Relaxed surfaces of Ta2N3F (C2/m)

Miller indices refer to the conventional cell with roughly a = 10.3 Å, b = 3.9 Å, c = 9.0 Å, beta = 113.7°. A slab's termination, or an adsorbate's site, needn't be the most stable one. Unless it was free, the lattice is the bulk crystal's, which may come from another functional.

A (110) slab (6 F, 18 N and 12 Ta atoms), relaxed in r2SCAN:
36
Lattice="5.498 0 0 -2.0358 8.3774 0 0 0 24.6471" pbc="T T F"
N 1.775 2.24 7.35
N -0.709 7.645 7.787
F -0.676 4.372 8.129
Ta 2.708 0.821 8.186
N 4.642 1.461 8.499
Ta 0.124 6.196 8.748
Ta 0.611 2.74 8.763
F 1.559 4.626 8.815
N 1.714 7.308 8.961
Ta 3.39 8.103 9.305
N 1.698 1.252 9.743
N -0.927 6.556 10.219
N 0.315 3.229 10.88
N 5.262 0.175 11.332
Ta 1.412 1.744 11.702
N 3.194 2.384 12.117
F 3.282 5.155 12.089
Ta -1.234 7.054 12.237
Ta -0.845 3.614 12.41
N 0.224 8.284 12.53
F 0.137 5.513 12.558
Ta 4.042 0.547 12.945
N 0.192 2.115 13.315
N 3.104 7.438 13.767
N 4.345 4.112 14.428
N 3.756 1.039 14.904
Ta 0.028 2.565 15.342
N 1.704 3.36 15.686
F 1.859 6.042 15.832
Ta 3.295 4.471 15.899
Ta 2.807 7.927 15.884
N 0.812 0.83 16.148
Ta 2.746 1.469 16.461
F -1.404 6.296 16.518
N 4.128 3.023 16.86
N 3.679 0.051 17.297

A (20-1) slab (6 F, 18 N and 12 Ta atoms), relaxed in r2SCAN:
36
Lattice="3.9031 0 0 1.9515 8.3975 0 0 0 28.7035" pbc="T T F"
N 1.952 0.32 7.382
F 3.903 5.762 8.015
N 3.903 2.553 8.133
Ta 1.952 2.087 8.21
Ta 3.903 7.595 8.828
N 1.952 3.988 9.196
Ta 3.903 4.123 9.548
N 1.952 7.685 9.493
N 1.952 1.101 9.951
F 3.903 5.876 10.478
Ta 3.903 0.937 10.592
N 3.903 2.989 11.166
N 3.903 0.598 12.47
Ta 3.903 2.747 13.082
F 1.952 6.34 13.158
N 1.952 2.802 13.66
N 3.903 4.57 13.969
Ta 1.952 8.126 14.212
Ta 1.952 4.668 14.492
N 3.903 8.224 14.734
N 3.903 1.594 15.044
F 1.952 6.454 15.546
Ta 1.952 1.649 15.621
N 1.952 3.799 16.234
N 1.952 1.407 17.538
Ta 1.952 3.459 18.112
F 3.903 6.918 18.225
N 3.903 3.296 18.753
Ta 1.952 0.274 19.155
N 1.952 5.109 19.21
N 3.903 0.408 19.508
Ta 3.903 5.2 19.876
Ta 3.903 2.31 20.494
N 1.952 1.844 20.57
F 3.903 7.032 20.688
N 3.903 4.077 21.322

A (111) slab (8 F, 24 N and 16 Ta atoms), relaxed in r2SCAN:
48
Lattice="5.498 0 0 2.0768 9.6483 0 0 0 28.3001" pbc="T T F"
N 5.902 5.158 7.59
F 4.007 7.48 7.772
Ta 1.291 3.999 8.778
Ta 4.627 5.997 8.757
N 5.411 2.386 8.924
N 3.229 4.687 8.918
N 2.375 2.406 10.088
Ta 4.036 3.281 10.217
N 5.806 4.811 10.171
Ta 0.774 1.33 10.292
F 2.165 9.055 10.359
N 4.521 7.119 10.548
F 2.173 0.082 11.33
N 5.237 2.12 11.604
Ta 5.586 5.95 11.785
Ta 3.343 7.959 11.903
N 3.856 4.347 11.995
N 1.838 6.745 12.021
N 6.388 4.506 13.195
N 4.337 6.781 13.187
Ta 4.926 3.247 13.313
Ta 2.664 5.26 13.386
N 3.039 9.04 13.643
F 3.965 1.447 13.911
F 0.755 2.045 14.389
N 3.757 4.1 14.657
Ta 4.132 7.88 14.914
Ta 5.292 0.244 14.987
N 2.459 6.359 15.113
N 5.906 8.634 15.105
N 4.958 6.395 16.279
N 2.94 8.793 16.305
Ta 3.453 5.181 16.397
Ta 6.708 7.19 16.515
N 4.98 1.372 16.696
F 2.547 3.41 16.97
N 2.275 6.021 17.752
F 4.631 4.085 17.941
Ta 3.945 2.162 18.008
Ta 0.684 0.211 18.083
N 6.488 8.329 18.129
N 2.344 1.086 18.213
N 4.806 1.106 19.376
N 3.567 8.453 19.382
Ta 2.169 7.143 19.543
Ta 5.505 9.141 19.522
F 2.789 5.66 20.528
N 6.392 7.982 20.71

A (11-2) slab (8 F, 24 N and 16 Ta atoms), relaxed in r2SCAN:
48
Lattice="5.498 0 0 0.735 10.2105 0 0 0 28.8134" pbc="T T F"
F 4.26 8.252 6.275
Ta 4.225 8.671 8.117
N 2.643 0.083 8.618
N 5.853 9.104 9.003
N 3.134 7.65 9.286
Ta 1.994 9.375 9.934
Ta 4.035 0.806 10.034
F 3.712 5.042 10.047
N 3.099 2.329 10.581
N 0.475 0.899 10.699
Ta 3.023 6.514 10.993
N 3.783 10.069 11.34
N 1.868 8.201 11.577
Ta 1.911 1.574 11.869
N 4.412 7.126 12.106
N 1.731 5.607 12.225
F 0.612 3.061 12.474
Ta 0.695 7.223 12.894
Ta 3.528 8.971 13.01
F 2.834 2.862 13.308
N 1.707 0.324 13.6
N 5.3 9.007 13.819
Ta 1.551 4.386 13.89
N 2.31 7.97 14.266
N 0.502 6.036 14.548
Ta 1.261 9.62 14.923
N 3.01 4.999 14.994
N 0.369 3.472 15.214
F 4.741 0.933 15.505
Ta 4.782 5.035 15.803
Ta 2.117 6.783 15.92
F 1.464 0.734 16.339
N 1.081 8.399 16.588
N 3.897 6.88 16.708
Ta 0.166 2.222 16.945
N 0.944 5.805 17.237
N 4.527 3.937 17.473
Ta 5.287 7.492 17.82
N 1.601 2.897 18.114
N 4.476 1.466 18.233
Ta 3.54 2.99 18.779
F 4.598 8.964 18.766
Ta 0.817 4.631 18.879
N 5.176 6.356 19.527
N 2.457 4.902 19.81
N 4.932 3.713 20.196
Ta 4.084 5.335 20.696
F 4.05 5.754 22.538

A (100) slab (6 F, 18 N and 12 Ta atoms), relaxed in r2SCAN:
36
Lattice="3.9031 0 0 0 9.0647 0 0 0 30.9893" pbc="T T F"
F 0 0.503 7.813
N 0 3.471 8.499
Ta 0 1.772 9.195
N 1.952 1.503 9.882
Ta 0 4.58 10.085
N 1.952 4.809 10.408
N 0 2.92 11.142
Ta 1.952 2.519 11.608
N 0 5.956 11.782
Ta 1.952 5.765 12.224
F 1.952 7.902 12.181
N 1.952 1.323 13.091
N 1.952 4.033 13.152
Ta 1.952 8.712 14.103
F 1.952 6.615 14.177
N 0 8.537 14.606
Ta 1.952 2.84 14.682
N 0 2.602 15.205
N 1.952 0.828 15.784
Ta 0 0.59 16.307
N 1.952 3.958 16.383
F 0 5.879 16.812
Ta 0 3.783 16.886
N 0 8.462 17.837
N 0 2.107 17.898
F 0 4.593 18.809
Ta 0 6.729 18.765
N 1.952 6.538 19.208
Ta 0 0.911 19.381
N 1.952 0.51 19.848
N 0 7.685 20.582
Ta 1.952 7.915 20.904
N 0 1.927 21.107
Ta 1.952 1.658 21.794
N 1.952 9.023 22.491
F 1.952 2.927 23.176

A (40-3) slab (10 F, 30 N and 20 Ta atoms), relaxed in r2SCAN:
60
Lattice="3.9031 0 0 1.9515 18.3855 0 0 0 26.4154" pbc="T T F"
F 3.903 7.144 7.387
N 1.952 9.511 7.6
Ta 3.903 9.164 8.035
N 1.952 1.521 8.266
N 3.903 3.868 8.331
Ta 1.952 3.422 8.489
N 1.952 5.619 8.687
N 1.952 13.238 8.903
Ta 3.903 5.769 9.02
N 3.903 10.755 9.046
Ta 1.952 11.381 9.084
F 3.903 7.988 9.622
F 3.903 17.324 9.656
Ta 1.952 0.926 10.022
N 1.952 3.092 10.44
N 3.903 1.239 10.597
Ta 1.952 13.786 10.748
N 3.903 5.293 10.941
N 1.952 11.654 10.966
N 1.952 15.856 11.01
Ta 3.903 3.186 11.114
N 3.903 14.06 11.315
Ta 3.903 16.115 11.48
F 3.903 18.079 11.952
F 1.952 9.348 12.065
Ta 3.903 5.673 12.875
Ta 1.952 11.35 12.851
N 3.903 3.457 12.978
N 1.952 13.375 13.046
N 3.903 7.678 13.061
N 1.952 5.899 13.369
N 3.903 11.596 13.354
N 3.903 15.817 13.438
Ta 3.903 13.601 13.54
Ta 1.952 7.924 13.565
F 1.952 9.926 14.351
F 3.903 1.194 14.463
Ta 3.903 3.159 14.936
N 3.903 5.214 15.101
Ta 3.903 16.088 15.302
N 1.952 3.418 15.405
N 1.952 7.62 15.45
N 3.903 13.98 15.474
Ta 1.952 5.488 15.667
N 3.903 18.035 15.819
N 1.952 16.181 15.975
Ta 1.952 18.347 16.393
F 3.903 1.949 16.759
F 3.903 11.286 16.793
Ta 1.952 7.893 17.331
N 3.903 8.519 17.369
Ta 3.903 13.504 17.395
N 1.952 6.036 17.513
N 1.952 13.655 17.729
Ta 1.952 15.852 17.927
N 3.903 15.406 18.084
N 1.952 17.753 18.149
Ta 3.903 10.11 18.38
N 1.952 9.763 18.815
F 3.903 12.13 19.028
